Relaxed structures from a DFT study of Cu substituting for Co at the coincidence interface of Si-terminated CoSi2(111) with Ti(0001)

They can include metastable forms and reference structures, such as a clean host or a free molecule. Learned potentials proposed many of the starting structures, and made any amorphous part.

A periodic cell (Co34CuSi70Ti48), relaxed in r2SCAN with the first 33 atoms held:
153
Lattice="9.3964 3.255 0 -7.5171 6.51 0 0 0 24.5495" pbc="T T T"
Ti -2.582 3.976 19.993
Ti -0.262 5.551 19.993
Ti -2.786 6.772 19.993
Ti 3.938 2.813 20.149
Ti 2.344 4.962 20.149
Ti 5.002 5.268 20.149
Ti 0.181 2.94 20.342
Ti -5.064 4.898 20.342
Ti -0.746 8.461 20.342
Ti 1.876 1.006 20.948
Ti 7.598 4.386 20.948
Ti 1.81 7.652 20.948
Si 1.96 3.298 22.224
Si 5.571 3.313 22.224
Si 3.753 6.433 22.224
Si 0.003 0.008 22.316
Si -1.723 3.297 22.284
Si -3.803 6.368 22.284
Si -0.104 6.634 22.284
Co 3.776 2.086 22.809
Co -1.877 5.433 22.825
Co 1.795 5.466 22.809
Co 5.712 5.491 22.809
Co 0.103 2.148 22.915
Co -5.711 5.361 22.915
Co -0.022 8.79 22.915
Si -3.765 4.341 23.73
Si 0.013 4.343 23.73
Si 3.761 4.348 23.66
Si -1.878 7.614 23.73
Si 1.922 1.044 23.759
Si 7.541 4.407 23.759
Si 1.82 7.592 23.759
Si 3.769 2.17 0.638
Si -1.874 5.436 0.639
Si 1.873 5.437 0.637
Si 5.65 5.446 0.639
Si 0.029 2.185 0.686
Si -5.641 5.414 0.685
Si -0.01 8.709 0.686
Co -3.748 4.348 1.438
Co 0.004 4.358 1.438
Co 3.764 4.351 1.37
Co -1.879 7.601 1.439
Co 1.905 1.089 1.451
Co 7.519 4.372 1.45
Co 1.867 7.592 1.45
Si 0.005 0.011 2.212
Si -1.871 3.28 2.213
Si 1.891 3.27 2.2
Si 5.636 3.271 2.198
Si -3.744 6.511 2.215
Si -0.007 6.517 2.215
Si 3.762 6.512 2.2
Si 1.889 1.097 3.745
Si -3.748 4.353 3.739
Si 0.013 4.361 3.739
Si 3.767 4.356 3.704
Si 7.527 4.362 3.745
Si -1.877 7.614 3.74
Si 1.883 7.611 3.746
Co 0.007 0.016 4.507
Co -1.864 3.274 4.508
Co 1.894 3.27 4.498
Co 5.645 3.277 4.495
Co -3.753 6.519 4.511
Co 0.002 6.532 4.511
Co 3.765 6.52 4.497
Si 0.014 2.186 5.27
Si 3.77 2.184 5.264
Si -5.633 5.435 5.267
Si -1.871 5.442 5.277
Si 1.884 5.438 5.261
Si 5.646 5.444 5.263
Si 0.006 8.698 5.274
Si 0.014 0.012 6.796
Si -1.857 3.295 6.792
Si 1.894 3.267 6.794
Si 5.646 3.283 6.787
Si -3.745 6.521 6.801
Si -0.001 6.533 6.802
Si 3.765 6.529 6.795
Co 0.009 2.186 7.575
Co 3.789 2.173 7.573
Co -5.629 5.446 7.571
Co -1.87 5.447 7.59
Co 1.868 5.443 7.566
Co 5.669 5.471 7.573
Co 0.004 8.7 7.584
Si 1.903 1.101 8.349
Si 3.767 4.361 8.252
Si 7.53 4.354 8.299
Si 1.903 7.61 8.35
Si -3.756 4.4 8.376
Si -0.006 4.357 8.365
Si -1.86 7.599 8.386
Si 0.052 2.185 9.792
Si 3.798 2.172 9.831
Si 1.865 5.434 9.822
Si -5.634 5.475 9.84
Si 5.595 5.536 9.808
Si 0.037 8.602 9.813
Si -1.873 5.451 9.856
Co 3.785 4.382 10.522
Co 1.863 1.131 10.696
Co -0.077 4.27 10.737
Cu 7.497 4.293 10.726
Co 1.919 7.63 10.707
Co -3.779 4.469 10.759
Co -1.77 7.579 10.779
Si 1.98 3.346 11.31
Si 3.768 6.475 11.337
Si -2.099 3.256 11.428
Si 5.482 3.266 11.436
Si 0.171 6.355 11.412
Si -3.703 6.725 11.412
Si -7.431 6.488 11.498
Ti -0.085 2.372 12.473
Ti -0.095 8.53 12.556
Ti -5.405 5.454 12.7
Ti -1.85 5.441 12.767
Ti 3.792 4.328 13.237
Ti 2.305 1.661 13.303
Ti 2.094 6.972 13.327
Ti 6.912 4.489 13.391
Ti 0.98 4.607 13.446
Ti 5.437 6.632 13.423
Ti -2.637 8.193 13.5
Ti -0.144 0.146 14.165
Ti -1.845 3.643 15.175
Ti -3.235 6.067 15.21
Ti -0.484 6.088 15.271
Ti 0.644 2.825 15.408
Ti -0.87 8.734 15.397
Ti 2.763 5.458 15.537
Ti 4.117 7.707 15.468
Ti 3.356 2.837 15.61
Ti 5.472 4.654 15.556
Ti -5.7 7.092 15.88
Ti 1.601 7.887 15.918
Ti 8.374 4.032 16.434
Ti -2.74 7.986 17.425
Ti -3.767 3.291 17.476
Ti 0.915 4.811 17.474
Ti -1.92 5.358 17.675
Ti 3.767 4.428 17.895
Ti -1.089 2.7 18
Ti -4.639 6.074 18.018
Ti 0.011 7.491 17.959
Ti 1.846 2.188 18.165
Ti 6.423 3.736 18.157
Ti 2.792 7.022 18.228
Ti -7.491 6.51 18.985

A periodic cell (Co34CuSi70Ti48), relaxed in r2SCAN with the first 33 atoms held:
153
Lattice="9.3964 3.255 0 -7.5171 6.51 0 0 0 24.5495" pbc="T T T"
Ti -2.582 3.976 19.993
Ti -0.262 5.551 19.993
Ti -2.786 6.772 19.993
Ti 3.938 2.813 20.149
Ti 2.344 4.962 20.149
Ti 5.002 5.268 20.149
Ti 0.181 2.94 20.342
Ti -5.064 4.898 20.342
Ti -0.746 8.461 20.342
Ti 1.876 1.006 20.948
Ti 7.598 4.386 20.948
Ti 1.81 7.652 20.948
Si 1.96 3.298 22.224
Si 5.571 3.313 22.224
Si 3.753 6.433 22.224
Si 0.003 0.008 22.316
Si -1.723 3.297 22.284
Si -3.803 6.368 22.284
Si -0.104 6.634 22.284
Co 3.776 2.086 22.809
Co -1.877 5.433 22.825
Co 1.795 5.466 22.809
Co 5.712 5.491 22.809
Co 0.103 2.148 22.915
Co -5.711 5.361 22.915
Co -0.022 8.79 22.915
Si -3.765 4.341 23.73
Si 0.013 4.343 23.73
Si 3.761 4.348 23.66
Si -1.878 7.614 23.73
Si 1.922 1.044 23.759
Si 7.541 4.407 23.759
Si 1.82 7.592 23.759
Si 3.764 2.164 0.638
Si -1.878 5.43 0.64
Si 1.869 5.431 0.638
Si 5.647 5.439 0.639
Si 0.025 2.179 0.685
Si -5.645 5.407 0.686
Si -0.013 8.704 0.686
Co -3.751 4.341 1.438
Co 3.759 4.344 1.37
Co 0 4.351 1.438
Co -1.885 7.596 1.438
Co 1.9 1.081 1.45
Co 7.515 4.365 1.452
Co 1.863 7.584 1.451
Si 0 0.002 2.212
Si -1.876 3.271 2.216
Si 1.886 3.261 2.199
Si 5.631 3.263 2.2
Si -3.749 6.503 2.215
Si -0.013 6.51 2.214
Si 3.758 6.505 2.199
Si 1.881 1.082 3.745
Si -3.759 4.335 3.74
Si 0.002 4.343 3.739
Si 3.756 4.342 3.704
Si 7.52 4.346 3.747
Si -1.887 7.601 3.741
Si 1.872 7.596 3.747
Co -1.874 3.257 4.513
Co 1.882 3.254 4.496
Co 5.633 3.265 4.498
Co -7.516 6.509 4.509
Co -3.763 6.501 4.511
Co -0.01 6.514 4.508
Co 3.752 6.504 4.496
Si 0.004 2.165 5.27
Si 3.759 2.166 5.26
Si -5.643 5.417 5.276
Si -1.882 5.423 5.281
Si 1.871 5.421 5.261
Si 5.635 5.428 5.269
Si -0.005 8.683 5.265
Si 1.877 3.243 6.793
Si -1.868 3.254 6.799
Si 5.636 3.267 6.795
Si -3.756 6.502 6.798
Si -0.019 6.508 6.798
Si 3.737 6.502 6.788
Si 1.882 9.755 6.802
Co 3.766 2.149 7.564
Co -0.001 2.16 7.576
Co -5.632 5.413 7.586
Co -1.882 5.416 7.596
Co 1.846 5.416 7.568
Co 5.64 5.455 7.582
Co -0.009 8.678 7.564
Si 3.747 4.333 8.252
Si 7.513 4.332 8.349
Si -3.758 4.36 8.346
Si 1.868 7.586 8.344
Si 1.873 1.089 8.359
Si -0.015 4.307 8.379
Si -1.869 7.591 8.367
Si -0.029 2.134 9.843
Si 3.764 2.15 9.816
Si -1.827 5.445 9.836
Si 1.837 5.4 9.818
Si 5.642 5.4 9.826
Si -5.71 5.472 9.818
Si 0.021 8.675 9.803
Co 3.735 4.352 10.527
Co 1.849 1.086 10.711
Co 7.48 4.305 10.698
Co -1.788 7.553 10.738
Co 1.903 7.603 10.694
Co -0.102 4.239 10.766
Cu -3.783 4.483 10.828
Si 1.915 3.281 11.315
Si 5.516 3.28 11.308
Si 9.358 3.254 11.407
Si 0.155 6.34 11.363
Si 3.711 6.412 11.383
Si -2.043 3.162 11.498
Si -3.702 6.881 11.568
Ti -0.145 8.489 12.476
Ti -5.494 5.478 12.584
Ti -0.068 2.224 12.688
Ti -1.858 5.472 12.725
Ti 3.725 4.405 13.227
Ti 6.78 4.434 13.311
Ti 2.373 1.667 13.374
Ti 0.915 4.649 13.384
Ti 2.048 6.998 13.359
Ti 4.951 1.906 13.507
Ti -3.943 3.43 13.48
Ti 1.797 9.515 14.18
Ti -1.782 3.949 15.184
Ti -3.174 6.324 15.228
Ti -0.348 6.362 15.169
Ti 6.633 2.419 15.446
Ti -5.253 4.657 15.415
Ti 0.651 3.011 15.452
Ti 3.279 2.95 15.568
Ti 5.255 4.767 15.591
Ti 2.604 5.696 15.559
Ti 1.714 0.726 15.925
Ti -1.407 1.302 15.87
Ti 1.718 8.503 16.455
Ti -3.651 3.409 17.421
Ti 0.922 4.865 17.488
Ti -2.744 8.149 17.466
Ti -1.8 5.452 17.648
Ti 3.701 4.322 17.902
Ti -4.61 6.048 17.942
Ti -1.045 2.732 18.004
Ti 0.104 7.477 18.014
Ti 1.926 2.178 18.233
Ti 6.588 3.78 18.164
Ti 2.967 6.955 18.161
Ti -0.002 0.038 18.987

A periodic cell (Co34CuSi70Ti48), relaxed in r2SCAN with the first 33 atoms held:
153
Lattice="9.3964 3.255 0 -7.5171 6.51 0 0 0 24.5495" pbc="T T T"
Ti -2.582 3.976 19.993
Ti -0.262 5.551 19.993
Ti -2.786 6.772 19.993
Ti 3.938 2.813 20.149
Ti 2.344 4.962 20.149
Ti 5.002 5.268 20.149
Ti 0.181 2.94 20.342
Ti -5.064 4.898 20.342
Ti -0.746 8.461 20.342
Ti 1.876 1.006 20.948
Ti 7.598 4.386 20.948
Ti 1.81 7.652 20.948
Si 1.96 3.298 22.224
Si 5.571 3.313 22.224
Si 3.753 6.433 22.224
Si 0.003 0.008 22.316
Si -1.723 3.297 22.284
Si -3.803 6.368 22.284
Si -0.104 6.634 22.284
Co 3.776 2.086 22.809
Co -1.877 5.433 22.825
Co 1.795 5.466 22.809
Co 5.712 5.491 22.809
Co 0.103 2.148 22.915
Co -5.711 5.361 22.915
Co -0.022 8.79 22.915
Si -3.765 4.341 23.73
Si 0.013 4.343 23.73
Si 3.761 4.348 23.66
Si -1.878 7.614 23.73
Si 1.922 1.044 23.759
Si 7.541 4.407 23.759
Si 1.82 7.592 23.759
Si 3.767 2.167 0.639
Si -1.876 5.433 0.64
Si 1.871 5.434 0.639
Si 5.649 5.443 0.639
Si 0.028 2.182 0.687
Si -5.643 5.41 0.687
Si -0.012 8.707 0.686
Co -3.749 4.345 1.44
Co 3.762 4.348 1.37
Co 0.002 4.355 1.44
Co -1.881 7.599 1.44
Co 1.904 1.085 1.452
Co 7.517 4.37 1.452
Co 1.865 7.588 1.452
Si 0.003 0.007 2.213
Si -1.873 3.276 2.218
Si 1.889 3.266 2.201
Si 5.634 3.267 2.201
Si -3.745 6.507 2.218
Si -0.01 6.513 2.218
Si 3.761 6.509 2.201
Si 1.886 1.09 3.747
Si -3.756 4.345 3.742
Si 3.763 4.35 3.705
Si 0.008 4.351 3.742
Si 7.524 4.355 3.747
Si -1.879 7.608 3.743
Si 1.877 7.605 3.747
Co 0.004 0.009 4.509
Co -1.87 3.266 4.515
Co 1.891 3.26 4.499
Co 5.641 3.272 4.499
Co -3.756 6.512 4.514
Co -0.002 6.522 4.515
Co 3.755 6.513 4.499
Si 0.006 2.176 5.273
Si 3.769 2.174 5.269
Si -5.637 5.431 5.273
Si -1.876 5.433 5.282
Si 1.877 5.428 5.269
Si 5.641 5.439 5.268
Si 0.003 8.691 5.272
Si 0.004 0.01 6.803
Si 1.877 3.247 6.791
Si -1.872 3.272 6.806
Si 5.661 3.267 6.791
Si -3.75 6.513 6.806
Si -0.004 6.518 6.807
Si 3.752 6.534 6.791
Co 0.002 2.178 7.579
Co 3.782 2.165 7.581
Co -5.635 5.436 7.579
Co -1.876 5.434 7.592
Co 1.861 5.424 7.581
Co 5.646 5.458 7.58
Co 0.007 8.688 7.579
Si 3.763 4.349 8.172
Si 1.876 1.095 8.357
Si -0.028 4.328 8.381
Si 7.523 4.341 8.358
Si -3.758 4.386 8.381
Si -1.842 7.588 8.381
Si 1.888 7.609 8.358
Si 3.803 2.09 9.819
Si -0.024 2.158 9.838
Si 1.787 5.445 9.818
Si -5.637 5.467 9.839
Si 5.7 5.512 9.818
Si 0.035 8.674 9.839
Si -1.875 5.433 9.863
Cu 3.764 4.35 10.517
Co 1.869 1.136 10.703
Co 7.492 4.314 10.704
Co 1.928 7.595 10.703
Co -0.066 4.279 10.763
Co -3.779 4.444 10.763
Co -1.78 7.577 10.764
Si 0.005 0.009 11.392
Si -2.07 3.214 11.417
Si 1.921 3.304 11.378
Si 5.589 3.276 11.382
Si 0.143 6.375 11.417
Si 3.778 6.469 11.379
Si -3.7 6.711 11.418
Ti -0.123 2.318 12.604
Ti -5.452 5.478 12.612
Ti -0.05 8.509 12.608
Ti -1.874 5.432 12.747
Ti 3.765 4.347 13.267
Ti 2.311 1.626 13.373
Ti 4.933 1.759 13.43
Ti 6.851 4.453 13.378
Ti 0.94 4.626 13.43
Ti 5.416 6.655 13.426
Ti 2.129 6.968 13.374
Ti 0 0.014 14.126
Ti -1.864 3.812 15.193
Ti -3.276 6.224 15.194
Ti -0.483 6.246 15.195
Ti 6.575 2.329 15.434
Ti 0.613 2.918 15.434
Ti 4.105 7.788 15.436
Ti 3.304 2.816 15.572
Ti 5.327 4.715 15.572
Ti 2.67 5.514 15.57
Ti 1.609 0.62 16.062
Ti 8.081 4.328 16.081
Ti 1.618 8.079 16.062
Ti -3.725 3.337 17.468
Ti 0.863 4.88 17.464
Ti -2.765 8.077 17.465
Ti -1.877 5.43 17.64
Ti 3.761 4.351 17.916
Ti -1.053 2.737 17.979
Ti -4.622 6.066 17.978
Ti 0.044 7.497 17.975
Ti 1.907 2.235 18.197
Ti 6.513 3.797 18.196
Ti 2.857 7.009 18.198
Ti 0.003 0.008 18.878

A slab (Co34CuSi70Ti48, net moment 16.5 μB), relaxed in r2SCAN with the first 33 atoms held:
153
Lattice="9.3964 3.255 0 -7.5171 6.51 0 0 0 35.7" pbc="T T F"
Ti -2.58 3.977 13.349
Ti -0.26 5.552 13.349
Ti -2.784 6.773 13.349
Ti 3.94 2.814 13.506
Ti 2.346 4.963 13.506
Ti 5.004 5.27 13.506
Ti 0.183 2.941 13.698
Ti -5.062 4.899 13.698
Ti -0.744 8.462 13.698
Ti 1.878 1.007 14.305
Ti 7.6 4.387 14.305
Ti 1.812 7.653 14.305
Si -1.721 3.299 15.64
Si 1.962 3.299 15.58
Si 5.573 3.314 15.58
Si -3.801 6.369 15.64
Si 3.755 6.434 15.58
Si -0.102 6.635 15.64
Si 0.005 0.009 15.672
Co 3.778 2.088 16.165
Co -1.875 5.434 16.181
Co 1.797 5.467 16.165
Co 5.714 5.493 16.165
Co 0.105 2.149 16.272
Co -5.709 5.362 16.272
Co -0.02 8.791 16.272
Si 3.763 4.349 17.016
Si 1.924 1.046 17.115
Si -3.763 4.343 17.086
Si 0.015 4.344 17.086
Si 7.544 4.408 17.115
Si -1.876 7.615 17.086
Si 1.822 7.593 17.115
Ti 4.75 1.663 6.499
Ti 3.767 4.341 6.508
Ti 0.954 4.828 6.499
Ti -1.874 5.427 6.533
Ti 5.591 6.535 6.501
Ti 1.884 2.102 6.629
Ti -0.95 2.657 6.592
Ti 6.648 3.833 6.628
Ti -4.736 6.014 6.591
Ti 2.767 7.092 6.625
Ti 0.066 7.612 6.587
Ti 0.007 0.004 6.835
Ti -2.204 3.779 8.727
Ti 2.534 5.452 8.75
Ti -0.281 5.966 8.724
Ti -3.137 6.539 8.726
Ti 3.419 2.721 8.752
Ti 0.632 3.262 8.764
Ti -5.003 4.342 8.763
Ti 5.342 4.854 8.753
Ti -1.25 8.679 8.76
Ti 1.554 0.582 9.03
Ti 8.127 4.31 9.031
Ti 1.61 8.134 9.022
Ti 4.796 1.744 11.082
Ti 3.764 4.348 11.1
Ti 0.993 4.759 11.082
Ti -1.874 5.434 11.13
Ti 5.504 6.542 11.082
Ti -0.969 2.744 11.266
Ti -4.654 5.995 11.267
Ti 0.004 7.562 11.266
Ti 1.922 2.112 11.479
Ti 6.622 3.873 11.481
Ti 2.748 7.062 11.479
Ti 0.006 0.01 12.129
Si 3.769 2.167 18.545
Si -1.873 5.434 18.547
Si 1.872 5.435 18.545
Si 5.651 5.444 18.546
Si 0.029 2.181 18.591
Si -5.644 5.413 18.591
Si -0.008 8.709 18.59
Co -3.748 4.348 19.349
Co 3.765 4.348 19.279
Co 0.003 4.355 19.349
Co -1.877 7.6 19.349
Co 1.905 1.086 19.362
Co 7.518 4.371 19.363
Co 1.866 7.588 19.363
Si 0.005 0.007 20.119
Si -1.872 3.276 20.124
Si 1.892 3.267 20.107
Si 5.637 3.268 20.11
Si -3.743 6.511 20.124
Si -0.007 6.513 20.13
Si 3.763 6.51 20.105
Si 3.764 4.35 21.618
Si 1.888 1.092 21.661
Si -3.752 4.346 21.659
Si 0.008 4.351 21.656
Si 7.526 4.353 21.663
Si -1.878 7.607 21.658
Si 1.88 7.601 21.663
Co 0.008 0.005 22.416
Co -1.87 3.266 22.421
Co 1.891 3.265 22.402
Co 5.64 3.271 22.409
Co -3.756 6.513 22.421
Co -0.001 6.52 22.427
Co 3.763 6.512 22.403
Si 0.011 2.176 23.174
Si 3.765 2.179 23.171
Si -5.637 5.426 23.184
Si -1.876 5.433 23.189
Si 1.882 5.43 23.172
Si 5.642 5.434 23.18
Si 0.001 8.692 23.176
Si -1.872 3.258 24.715
Si 1.884 3.262 24.711
Si 5.641 3.271 24.719
Si -7.504 6.511 24.722
Si -3.752 6.519 24.715
Si -0.007 6.511 24.73
Si 3.758 6.514 24.705
Co 0.003 2.178 25.473
Co 3.763 2.172 25.471
Co -5.622 5.423 25.49
Co -1.886 5.421 25.496
Co 1.886 5.432 25.472
Co 5.639 5.443 25.487
Co 0.003 8.687 25.47
Si -3.755 4.342 26.246
Si 1.882 1.095 26.261
Si 0.013 4.343 26.263
Si 3.759 4.338 26.259
Si 7.525 4.338 26.263
Si -1.87 7.604 26.264
Si 1.877 7.6 26.264
Si 0.007 2.172 27.771
Si 3.764 2.176 27.771
Si -5.656 5.448 27.777
Si -1.847 5.438 27.781
Si 1.882 5.43 27.771
Si 5.637 5.402 27.776
Si 0.005 8.685 27.779
Co 3.773 4.343 28.549
Co 1.88 1.08 28.552
Co 0.003 4.351 28.553
Co 7.5 4.35 28.554
Co -1.868 7.577 28.555
Co 1.9 7.615 28.556
Cu -3.754 4.343 28.742
Si -0.021 0.024 29.205
Si 5.639 3.229 29.202
Si 1.885 3.259 29.195
Si 0.033 6.528 29.203
Si -1.767 3.2 29.292
Si 3.657 6.451 29.292
Si -3.755 6.637 29.294

A slab (Co34CuSi70Ti48, net moment 13.4 μB), relaxed in r2SCAN with the first 33 atoms held:
153
Lattice="9.3964 3.255 0 -7.5171 6.51 0 0 0 35.7" pbc="T T F"
Ti -2.58 3.977 13.349
Ti -0.26 5.552 13.349
Ti -2.784 6.773 13.349
Ti 3.94 2.814 13.506
Ti 2.346 4.963 13.506
Ti 5.004 5.27 13.506
Ti 0.183 2.941 13.698
Ti -5.062 4.899 13.698
Ti -0.744 8.462 13.698
Ti 1.878 1.007 14.305
Ti 7.6 4.387 14.305
Ti 1.812 7.653 14.305
Si -1.721 3.299 15.64
Si 1.962 3.299 15.58
Si 5.573 3.314 15.58
Si -3.801 6.369 15.64
Si 3.755 6.434 15.58
Si -0.102 6.635 15.64
Si 0.005 0.009 15.672
Co 3.778 2.088 16.165
Co -1.875 5.434 16.181
Co 1.797 5.467 16.165
Co 5.714 5.493 16.165
Co 0.105 2.149 16.272
Co -5.709 5.362 16.272
Co -0.02 8.791 16.272
Si 3.763 4.349 17.016
Si 1.924 1.046 17.115
Si -3.763 4.343 17.086
Si 0.015 4.344 17.086
Si 7.544 4.408 17.115
Si -1.876 7.615 17.086
Si 1.822 7.593 17.115
Cu -4.864 5.851 5.216
Ti 1.536 2.114 6.348
Ti 0.536 4.851 6.322
Ti 6.253 3.834 6.413
Ti 3.377 4.22 6.391
Ti 4.293 1.612 6.48
Ti -1.417 2.805 6.481
Ti -2.414 5.533 6.471
Ti 5.158 6.598 6.515
Ti 2.54 7.197 6.503
Ti -0.244 7.59 6.48
Ti 9.045 3.415 6.88
Ti -5.235 6.206 7.463
Ti 2.119 5.34 8.527
Ti 5.959 2.181 8.588
Ti 0.231 3.178 8.578
Ti 4.858 4.76 8.588
Ti -0.613 5.901 8.604
Ti -2.613 3.889 8.716
Ti 2.977 2.547 8.796
Ti 1.277 8.092 8.84
Ti 7.567 4.453 8.887
Ti -3.279 6.586 9.043
Ti 3.967 7.397 9.042
Ti 0.744 0.644 9.623
Ti 0.955 4.675 10.997
Ti 4.868 1.881 11.082
Ti 3.701 4.358 11.052
Ti -1.87 5.382 11.127
Ti 5.484 6.5 11.094
Ti -1.024 2.729 11.247
Ti -4.827 5.937 11.209
Ti -0.022 7.526 11.26
Ti 6.663 3.899 11.521
Ti 2.665 7.035 11.528
Ti 2.028 2.114 11.553
Ti 0.015 0.027 12.318
Si 3.769 2.167 18.546
Si -1.874 5.435 18.546
Si 1.872 5.435 18.546
Si 5.652 5.445 18.545
Si 0.029 2.182 18.591
Si -5.644 5.413 18.591
Si -0.008 8.709 18.591
Co -3.748 4.348 19.346
Co 3.766 4.348 19.279
Co 0.002 4.356 19.349
Co 1.905 1.085 19.363
Co 7.518 4.371 19.364
Co -1.877 7.601 19.351
Co 1.866 7.588 19.364
Si 0.005 0.007 20.122
Si -1.873 3.277 20.125
Si 1.892 3.267 20.105
Si 5.637 3.268 20.114
Si -3.742 6.51 20.126
Si -0.008 6.513 20.134
Si 3.764 6.51 20.108
Si 3.765 4.351 21.617
Si 1.889 1.093 21.66
Si -3.752 4.347 21.651
Si 0.008 4.352 21.655
Si 7.529 4.354 21.665
Si -1.879 7.61 21.66
Si 1.879 7.6 21.665
Co 0.011 0.004 22.422
Co -1.87 3.268 22.422
Co 1.891 3.267 22.4
Co 5.641 3.276 22.416
Co -3.756 6.514 22.423
Co -0.005 6.521 22.434
Co 3.764 6.512 22.405
Si 0.011 2.178 23.174
Si 3.766 2.18 23.17
Si -5.634 5.425 23.187
Si -1.878 5.434 23.193
Si 1.882 5.432 23.172
Si 5.644 5.437 23.183
Si 0.001 8.693 23.178
Si -1.87 3.255 24.709
Si 1.886 3.264 24.708
Si 5.642 3.279 24.724
Si -7.497 6.51 24.726
Si -3.747 6.524 24.71
Si -0.012 6.51 24.734
Si 3.754 6.518 24.698
Co 0.006 2.178 25.475
Co 3.764 2.177 25.473
Co -5.607 5.423 25.502
Co -1.894 5.412 25.507
Co 1.885 5.434 25.474
Co 5.636 5.457 25.497
Co 0.004 8.689 25.474
Si 1.88 1.099 26.249
Si 3.76 4.338 26.247
Si 7.519 4.339 26.248
Si -1.865 7.602 26.249
Si 1.88 7.609 26.25
Si -3.754 4.343 26.269
Si 0.015 4.346 26.251
Si 0.017 2.168 27.769
Si 3.766 2.189 27.768
Si -5.591 5.425 27.782
Si -1.903 5.398 27.787
Si 1.872 5.428 27.768
Si 5.63 5.477 27.782
Si 0.007 8.687 27.776
Co 1.884 1.062 28.545
Co -0.018 4.362 28.546
Co 3.791 4.36 28.541
Co 7.459 4.366 28.542
Co -1.859 7.537 28.543
Co 1.935 7.647 28.545
Si -0.055 0.054 29.182
Si -1.766 3.196 29.2
Si 5.635 3.188 29.177
Si 1.885 3.262 29.185
Si 0.076 6.547 29.18
Si 3.652 6.453 29.203
Si -3.75 6.644 29.203
